Relaxed structures: amorphous Ge12Sn11Te39Se38

A learned potential made each cell by melting and quenching, and DFT then relaxed it at 0 K.

A cell of the glass, with its volume free (12 Ge, 38 Se, 11 Sn and 39 Te atoms), relaxed in r2SCAN+rVV10:
100
Lattice="14.9281 0 0 0 14.9281 0 0 0 14.9281" pbc="T T T"
Te 0.575 12.066 0.048
Te 13.733 0.549 0.162
Se 7.118 5.832 0.15
Se 14.772 5.041 0.25
Se 12.997 11.711 0.256
Te 6.854 1.224 0.445
Se 3.396 7.192 0.363
Ge 4.822 5.286 0.556
Sn 12.995 3.18 0.744
Ge 6.47 11.812 0.813
Se 0.274 8.702 1.138
Te 3.189 0.16 1.203
Sn 8.891 2.85 1.409
Te 11.226 7.985 1.355
Se 6.964 9.624 1.594
Ge 13.106 9.764 1.634
Se 10.105 0.724 2.129
Ge 14.624 6.595 2.065
Sn 2.253 2.981 2.163
Te 1.14 13.755 2.479
Se 4.661 4.152 2.586
Se 6.135 13.29 2.639
Sn 3.197 7.602 2.883
Se 12.455 6.586 3.091
Se 9.784 11.548 3.12
Se 13.405 2.842 3.266
Se 3.315 10.154 3.252
Se 8.631 4.476 3.372
Ge 5.632 9.634 3.569
Ge 11.595 1.374 3.831
Se 1.25 6.23 3.861
Se 13.158 10.561 3.873
Se 5.511 7.29 3.969
Ge 7.792 12.409 4.103
Se 12.615 14.151 4.166
Se 6.066 1.183 4.359
Se 9.469 7.966 4.492
Se 2.035 2.47 4.785
Ge 10.73 12.902 4.856
Sn 7.102 3.387 5.136
Sn 11.435 9.389 5.375
Se 6.686 10.724 5.419
Te 3.296 13.303 5.373
Se 8.768 14.124 5.456
Sn 3.919 1.102 5.743
Se 12.143 4.513 5.79
Ge 10.872 2.43 5.993
Se 5.161 4.758 6.184
Se 8.849 6.763 6.442
Te 14.541 1.3 6.496
Te 0.593 10.073 6.46
Te 3.082 9.017 6.71
Se 11.09 11.513 6.767
Se 1.493 4.941 7.094
Se 12.563 7.896 7.125
Te 0.51 12.806 7.104
Ge 11.032 6.078 7.177
Te 8.68 2.766 7.323
Te 12.032 0.807 7.654
Sn 14.181 3.742 8.048
Te 6.507 12.894 7.953
Te 3.704 12.774 8.085
Te 4.072 1.404 8.534
Te 5.534 3.866 8.514
Ge 1.66 6.132 9.064
Te 6.806 6.98 9.168
Te 13.55 12.798 9.23
Te 3.193 8.223 9.332
Se 10.872 5.402 9.435
Se 10.119 9.71 9.537
Se 14.386 6.768 9.693
Te 7.103 14.873 9.832
Sn 9.389 7.355 10.126
Te 9.488 13.61 10.564
Te 0.829 2.753 10.712
Te 5.771 10.866 10.655
Se 2.43 4.718 10.877
Te 13.183 10.231 10.958
Te 12.41 1.091 11.127
Sn 8.521 11.043 11.144
Se 2.002 12.157 11.1
Te 0.207 14.056 11.149
Se 5.579 6.811 11.444
Te 7.801 3.475 11.567
Te 13.342 3.665 12.003
Te 4.328 0.251 12.106
Te 14.78 6.5 12.214
Te 0.735 10.312 12.296
Ge 7.338 5.796 12.701
Se 9.399 7.008 12.652
Te 12.688 8.196 12.878
Te 4.953 9.602 12.99
Sn 5.79 2.391 13.129
Te 11.614 14.854 13.507
Te 2.052 0.88 13.572
Se 3.942 4.092 13.672
Te 9.173 10.28 13.756
Te 4.253 11.883 14.401
Se 8.41 12.594 14.567
Te 10.629 4.235 14.653

A cell of the glass, with its volume free (12 Ge, 38 Se, 11 Sn and 39 Te atoms), relaxed in r2SCAN+rVV10:
100
Lattice="14.7506 0 0 0 14.7506 0 0 0 14.7506" pbc="T T T"
Ge 5.047 1.342 0.053
Te 1.552 4.922 0.232
Se 9.872 1.12 0.291
Te 10.94 5.029 0.324
Te 13.608 1.722 0.633
Se 0.597 12.077 0.606
Sn 8.297 13.79 0.63
Te 2.61 1.649 0.905
Te 13.67 7.98 0.872
Se 9.456 11.51 0.921
Sn 12.311 11.795 0.922
Te 8.633 6.332 1.157
Se 6.658 2.596 1.252
Se 3.774 10.028 1.448
Te 5.172 6.724 2.062
Te 11.991 14.428 2.315
Te 14.561 4.887 2.426
Ge 2.03 11.396 2.353
Te 11.065 3.427 2.714
Te 2.498 7.74 3.141
Te 11.459 8.018 3.098
Sn 5.806 11.282 3.082
Te 7.704 0.239 3.249
Se 7.33 9.064 3.162
Se 2.983 13.425 3.2
Sn 9.481 10.469 3.548
Te 5.098 4.359 3.696
Te 12.661 10.899 3.958
Te 0.784 9.982 4.235
Te 13.864 13.557 4.194
Se 1.416 5.722 4.288
Sn 11.223 5.595 4.442
Te 10.46 1.074 4.948
Te 8.196 12.774 4.868
Te 3.651 1.605 5.129
Se 8.785 5.252 5.139
Se 4.459 10.627 5.435
Ge 3.436 12.743 5.447
Ge 4.918 5.471 6.083
Te 12.996 1.081 6.191
Se 13.125 5.289 6.193
Se 4.885 14.467 6.316
Se 6.052 7.473 6.592
Ge 8.364 6.944 6.727
Te 9.565 9.242 6.652
Se 10.809 12.472 6.805
Se 1.945 2.517 6.917
Te 1.222 12.752 6.85
Se 9.011 1.264 7.06
Se 2.851 5.947 7.13
Sn 7.024 10.951 7.201
Se 5.974 3.598 7.266
Te 12.129 3.432 7.638
Te 13.548 9.686 7.692
Ge 9.484 13.936 8.148
Sn 1.778 0.315 8.313
Se 2.988 9.834 8.555
Te 12.793 12.186 8.564
Se 9.011 5.883 8.816
Te 11.689 8.05 8.862
Sn 3.663 4.199 9.024
Se 7.431 13.124 8.976
Ge 7.091 4.541 9.21
Te 14.55 3.377 9.393
Se 0.829 6.721 9.486
Se 6.814 9.314 9.508
Se 3.891 0.565 9.767
Se 14.535 0.865 9.833
Se 10.973 14.695 9.852
Ge 4.654 9.989 10.233
Te 7.87 2.318 10.285
Ge 1.801 8.703 10.278
Se 5.465 5.636 10.465
Te 13.323 6.935 10.929
Se 10.188 10.91 10.851
Te 1.494 12.45 11.107
Se 1.988 3.753 11.252
Se 5.022 12.035 11.324
Sn 7.591 11.315 11.374
Te 14.696 10.155 11.566
Ge 10.417 13.125 11.561
Te 8.377 7.742 11.736
Ge 3.042 1.615 11.751
Se 3.684 8.423 11.782
Se 12.042 2.487 11.922
Te 9.147 3.604 12.33
Se 8.328 13.738 12.514
Se 5.174 2.275 12.619
Te 10.922 7.18 12.808
Se 12.314 13.398 13.027
Te 14.025 3.766 13.34
Se 7.395 9.452 13.283
Sn 2.355 10.712 13.53
Te 1.901 14.73 13.465
Ge 11.823 0.921 13.688
Te 1.095 7.505 13.803
Se 12.085 9.364 14.195
Sn 7.161 4.579 14.251
Se 4.812 5.777 14.473
Te 5.531 13.529 14.743

A cell of the glass, with its volume free (12 Ge, 38 Se, 11 Sn and 39 Te atoms), relaxed in r2SCAN+rVV10:
100
Lattice="14.8981 0 0 0 14.8981 0 0 0 14.8981" pbc="T T T"
Te 9.334 6.836 0.011
Se 14.878 12.429 0.134
Se 3.592 13.989 0.508
Te 6.852 1.554 0.553
Sn 5.403 10.17 1.01
Te 7.972 11.603 1.173
Te 12.734 1.811 1.652
Te 0.466 8.564 1.826
Te 14.765 3.952 1.895
Te 10.316 14.637 1.96
Ge 11.579 9.581 2.311
Te 12.959 7.322 2.462
Sn 1.472 1.556 2.616
Se 5.182 8.109 2.573
Te 7.62 3.143 2.766
Se 4.311 11.745 2.933
Se 3.917 2.473 2.993
Te 3.496 4.944 3.134
Te 9.216 8.82 3.051
Se 1.245 13.872 3.087
Ge 9.682 1.814 3.552
Se 11.63 3.187 3.569
Se 12.774 11.291 3.556
Sn 7.139 12.263 3.798
Ge 11.224 13.082 3.969
Se 6.171 14.697 4.125
Ge 4.58 9.742 4.191
Te 10.408 6.731 4.585
Se 8.271 5.363 5.015
Ge 14.857 14.363 4.983
Se 9.399 12.399 5.233
Se 12.504 14.654 5.208
Te 0.407 1.99 5.388
Se 4.524 5.422 5.45
Se 6.582 10.247 5.458
Se 0.687 5.799 5.58
Se 2.821 9.269 5.585
Se 9.575 1.272 5.847
Te 13.693 9.035 5.932
Ge 7.341 0.458 6.067
Sn 3.541 1.635 6.243
Se 0.767 12.54 6.261
Sn 4.696 12.709 6.734
Ge 2.647 5.469 6.917
Se 6.206 2.39 6.979
Te 9.599 9.149 7.086
Te 7.387 6.133 7.302
Sn 4.799 8.814 7.44
Te 14.219 6.814 7.52
Ge 12.002 9.827 7.727
Se 7.15 13.701 7.728
Te 11.362 5.439 7.962
Se 12.054 12.169 7.953
Se 2.363 3.414 8.097
Se 3.2 14.552 8.077
Te 12.87 3.165 8.178
Ge 14.39 12.525 8.259
Se 2.997 6.987 8.72
Se 4.112 10.98 8.779
Se 8.87 4.767 8.882
Te 8.451 10.784 9.039
Se 0.654 10.71 9.259
Sn 6.557 1.379 9.383
Se 14.565 14.552 9.48
Te 9.341 1.745 9.656
Se 12.35 8.578 9.774
Te 6.167 7.569 10.185
Te 8.797 8.28 10.378
Te 4.578 14.62 10.406
Se 5.789 3.799 10.484
Sn 2.986 4.651 10.469
Te 10.206 14.219 10.629
Te 14.03 3.233 10.723
Ge 13.914 10.046 10.811
Se 0.396 5.432 10.879
Sn 4.576 9.928 11.309
Te 6.758 11.845 11.67
Se 12.649 11.786 11.775
Se 2.659 2.483 11.913
Sn 14.546 13.559 11.895
Te 11.251 4.718 11.997
Se 2.095 12.74 12.001
Ge 4.988 2.61 12.432
Te 8.697 5.759 12.423
Se 0.184 8.762 12.421
Se 4.05 6.058 12.634
Se 6.057 0.544 12.664
Te 8.333 10.059 13.163
Te 10.787 14.737 13.224
Te 13.429 0.77 13.39
Te 6.322 8.317 13.785
Te 0.286 4.551 14.064
Te 2.23 6.53 14.383
Ge 2.244 12.33 14.351
Te 5.624 3.929 14.535
Te 12.01 5.928 14.489
Sn 14.318 9.977 14.553
Se 3.08 10.124 14.557
Te 2.162 1.066 14.681
Te 11.594 10.405 14.762

A cell of the glass, with its volume free (12 Ge, 38 Se, 11 Sn and 39 Te atoms), relaxed in r2SCAN+rVV10:
100
Lattice="14.9168 0 0 0 14.9168 0 0 0 14.9168" pbc="T T T"
Te 12.04 9.249 0.145
Te 0.625 11.795 0.431
Se 6.685 13.934 0.491
Te 8.694 6.702 0.595
Ge 3.051 12.71 0.601
Se 7.896 10.314 0.721
Se 4.452 10.793 0.825
Se 4.762 2.332 0.957
Sn 13.027 5.323 1.044
Se 14.362 0.431 1.318
Sn 10.239 10.923 1.545
Te 1.276 9.453 1.74
Ge 6.398 11.9 1.688
Ge 5.256 0.266 1.947
Se 0.436 4.38 2.058
Se 10.467 13.429 2.111
Se 11.877 3.144 2.202
Se 3.178 14.131 2.469
Ge 14.135 2.423 2.592
Se 5.747 5.216 2.62
Te 11.759 6.945 3.129
Te 13.643 9.451 3.084
Te 7.669 3.6 3.391
Se 2.704 7.077 3.479
Se 6.629 0.364 3.834
Se 10.619 10.237 4.013
Te 10.076 1.427 4.232
Ge 11.095 12.575 4.248
Te 9.436 5.584 4.28
Se 2.133 11.091 4.314
Te 6.319 12.048 4.29
Ge 4.162 5.406 4.389
Se 6.116 9.513 4.529
Se 13.418 13.122 4.453
Se 14.394 2.013 4.891
Sn 3.608 9.03 4.931
Se 2.904 3.521 5.003
Sn 11.706 3.697 5.04
Sn 0.387 4.603 5.275
Sn 5.734 1.934 5.895
Te 13.941 9.214 5.882
Se 5.635 6.444 5.979
Te 1.952 14.895 6.054
Se 9.8 12.938 6.18
Ge 13.949 11.777 6.342
Ge 9.579 0.385 6.5
Te 1.705 12.179 6.668
Se 8.539 7.725 6.904
Se 4.371 14.593 6.85
Se 2.606 8.465 7.255
Se 7.506 0.624 7.567
Se 8.924 3.937 7.619
Se 11.91 6.377 7.557
Se 14.651 3.592 7.941
Ge 4.333 6.997 7.906
Te 9.427 9.777 8.006
Se 5.352 11.246 7.959
Se 11.245 0.963 8.131
Ge 9.676 6.107 8.269
Te 12.774 12.531 8.498
Se 5.862 3.993 8.789
Te 3.466 4.836 9.059
Ge 13.219 5.039 9.086
Ge 10.068 2.651 9.299
Te 4.397 0.525 9.55
Se 5.727 8.001 9.63
Sn 7.29 10.692 9.626
Te 8.693 13.254 9.834
Te 14.816 11.3 9.997
Sn 3.815 11.387 10.005
Te 1.994 13.54 10.008
Te 14.28 0.869 10.218
Sn 6.759 5.759 10.457
Te 14.289 6.97 10.489
Se 9.255 6.465 10.581
Te 2.242 9.149 10.714
Se 8.28 2.042 10.802
Te 11.818 3.717 10.865
Te 1.031 3.027 10.979
Te 11.559 9.067 11.008
Sn 6.352 14.227 11.619
Se 5.74 11.312 11.749
Se 4.982 2.059 11.867
Se 9.243 9.898 12.058
Te 9.382 12.409 12.421
Te 13.872 14.343 12.497
Te 13.124 10.486 12.75
Te 9.6 1.164 12.872
Te 5.803 5.118 12.998
Te 13.27 5.896 12.975
Te 3.588 8.71 13.13
Se 3.336 13.76 13.404
Te 2.615 6.176 13.578
Te 1.139 2.786 13.675
Sn 3.532 1.391 13.818
Te 6.587 7.634 13.806
Te 9.959 4.778 14.16
Te 12.598 1.029 14.41
Te 0.204 7.411 14.426
Se 8.674 2.535 14.767

A cell of the glass, with its volume free (12 Ge, 38 Se, 11 Sn and 39 Te atoms), relaxed in r2SCAN+rVV10:
100
Lattice="14.8258 0 0 0 14.8258 0 0 0 14.8258" pbc="T T T"
Se 2.006 8.708 0.003
Sn 8.672 4.98 0.117
Se 14.478 11.523 0.138
Te 0.559 1.366 0.177
Se 8.571 1.502 0.312
Ge 4.311 9.077 0.602
Se 3.154 13.186 0.55
Se 5.044 1.719 0.848
Se 5.316 6.919 0.883
Ge 12.641 12.733 0.971
Te 12.452 3.618 1.192
Te 12.947 7.843 1.588
Se 11.04 11.202 1.691
Sn 3.05 5.936 1.857
Se 6.489 13.446 1.945
Sn 6.296 3.779 2.216
Se 10.385 4.605 2.195
Ge 7.961 0.542 2.36
Te 2.951 1.52 2.761
Te 12.961 14.569 2.859
Te 4.566 9.72 3.143
Se 9.754 14.017 3.21
Se 8.293 10.154 3.429
Se 3.767 3.914 3.505
Te 1.929 7.941 3.634
Te 14.522 6.091 3.678
Ge 7.923 12.489 3.654
Te 3.481 12.229 3.842
Se 7.072 1.958 4.014
Te 13.908 10.892 4.106
Te 0.331 13.878 4.386
Te 7.952 6.292 4.605
Te 0.743 1.951 4.656
Te 10.646 7.07 5.074
Sn 9.927 9.737 5.424
Te 4.371 6.209 5.552
Te 9.74 1.417 5.66
Te 11.871 11.708 5.891
Te 7.185 13.446 5.938
Te 13.663 7.319 6.039
Te 0.658 9.787 6.149
Te 4.75 12.07 6.267
Se 2.044 5.428 6.429
Se 5.476 4.086 6.574
Se 13.095 4.247 6.888
Ge 7.618 5.037 6.857
Te 2.042 3.009 7.144
Se 11.514 0.283 7.178
Se 8.394 9.913 7.504
Te 4.962 8.839 7.688
Te 9.055 3.109 7.771
Te 1.09 12.286 7.801
Ge 13.002 2.003 7.888
Te 0.38 0.637 8.337
Se 12.97 9.267 8.509
Te 9.756 11.813 8.503
Se 1.882 8.198 8.606
Te 4.196 0.042 8.707
Te 6.934 0.109 9.044
Ge 12.617 4.901 9.13
Se 10.713 6.328 9.2
Te 7.509 6.169 9.272
Te 4.828 6.666 9.41
Se 4.925 10.583 9.611
Ge 14.609 8.096 9.738
Sn 2.32 10.649 9.719
Se 2.645 3.802 9.889
Se 12.358 2.743 10.137
Ge 4.129 2.013 10.407
Se 14.436 5.784 10.381
Te 11.109 9.913 10.388
Te 13.071 12.167 10.761
Sn 7.459 12.589 10.752
Sn 0.563 2.096 11.012
Te 6.568 2.565 11.1
Se 14.761 14.148 11.486
Ge 10.438 6.461 11.602
Se 0.474 9.574 11.606
Se 9.429 14.39 11.579
Se 2.687 12.314 11.991
Te 8.216 7.812 12.052
Se 12.199 7.968 12.253
Se 2.934 1.25 12.425
Te 2.325 7.914 12.423
Ge 11.169 12.953 12.386
Te 5.594 4.788 12.596
Te 10.296 4.144 12.681
Se 9.872 10.983 12.84
Se 6.015 13.935 12.836
Se 13.916 2.514 13.318
Ge 4.444 12.328 13.591
Sn 0.925 13.5 13.863
Sn 3.822 3.186 13.959
Se 5.699 10.317 13.964
Se 11.853 14.324 14.196
Sn 8.421 13.708 14.301
Te 13.479 5.819 14.646
Se 8.836 7.86 14.577
Sn 11.192 9.241 14.571
Se 1.866 4.62 14.798

A cell of the glass, with its volume free (12 Ge, 38 Se, 11 Sn and 39 Te atoms), relaxed in r2SCAN+rVV10:
100
Lattice="14.9241 0 0 0 14.9241 0 0 0 14.9241" pbc="T T T"
Se 1.815 5.539 -0.001
Te 5.658 6.97 0.004
Ge 5.561 13.18 0.204
Se 4.468 11.043 0.276
Te 9.011 2.827 0.837
Te 12.387 6.249 0.921
Se 1.757 12.88 1.028
Se 7.695 12.724 1.225
Se 13.065 0.086 1.442
Ge 0.44 4.222 1.392
Se 4.586 0.014 1.525
Sn 0.706 0.29 1.616
Se 11.727 8.669 1.685
Se 1.463 2.545 2.75
Te 11.053 2.693 2.707
Se 1.529 9.12 2.719
Te 4.861 10.429 2.717
Se 9.02 6.08 2.783
Te 5.401 7.181 2.804
Te 4.254 4.645 3.005
Sn 6.538 2.159 3.101
Te 14.139 5.82 3.084
Se 13.477 11.403 3.097
Sn 1.101 11.711 3.212
Ge 10.273 7.974 3.4
Te 6.552 12.596 3.488
Ge 13.289 13.759 3.465
Se 8.608 9.66 3.655
Te 8.54 0.105 4.179
Ge 9.742 4.316 4.199
Se 0.563 14.366 4.219
Se 4.647 1.077 5.042
Ge 2.096 9.144 5.009
Se 7.569 3.794 5.053
Te 1.743 5.72 5.108
Se 11.602 7.932 5.352
Sn 11.266 10.712 5.388
Se 2.298 11.436 5.515
Te 11.678 14.096 5.49
Sn 3.52 3.414 5.827
Te 4.16 7.717 5.831
Se 11.348 4.518 5.889
Ge 7.969 9.177 5.936
Se 5.709 9.987 6.003
Te 0.154 7.971 6.329
Te 8.77 1.635 6.638
Se 7.831 6.93 6.6
Sn 6.187 0.248 6.942
Te 7.618 12.736 7.038
Te 13.902 13.201 7.1
Sn 10.264 6.411 7.349
Se 9.43 10.302 7.416
Te 13.451 10.501 7.417
Se 1.921 2.168 7.663
Se 5.115 4.138 7.779
Te 12.434 1.446 8.136
Se 9.174 4.184 8.606
Te 1.759 12.947 8.648
Te 10.171 14.849 8.57
Te 1.195 5.098 8.747
Ge 3.909 2.466 8.948
Se 5.034 0.409 9.208
Te 12.168 7.345 9.311
Te 1.289 7.874 9.292
Te 5.258 9.698 9.29
Te 6.646 12.089 9.516
Te 12.185 3.504 10.007
Se 8.395 8.125 10.373
Se 12.271 11.456 10.545
Te 1.016 14.765 10.546
Te 14.82 3.773 10.853
Sn 8.253 4.439 10.933
Te 1.991 11.056 10.886
Se 3.327 2.916 11.219
Ge 10.408 7.275 11.254
Se 6.081 5.661 11.545
Se 7.369 2.15 11.617
Sn 13.303 9.277 11.589
Se 12.177 14.499 11.831
Te 2.315 7.196 11.898
Te 5.383 10.148 12.037
Ge 5.447 3.446 12.159
Se 10.195 5.193 12.419
Ge 11.243 12.367 12.448
Sn 8.149 9.65 12.486
Se 8.862 12.224 12.56
Te 0.898 12.927 12.649
Te 10.849 1.596 12.66
Te 5.135 14.133 12.749
Se 11.074 8.704 12.992
Se 1.964 9.364 13.194
Sn 14.571 5.864 13.439
Te 1.4 1.242 13.888
Te 14.186 10.466 14.113
Ge 4 0.994 14.307
Se 4.977 3.179 14.477
Se 11.957 11.734 14.602
Te 9.331 0.331 14.684
Se 13.628 3.563 14.833
Te 8.198 7.991 14.774
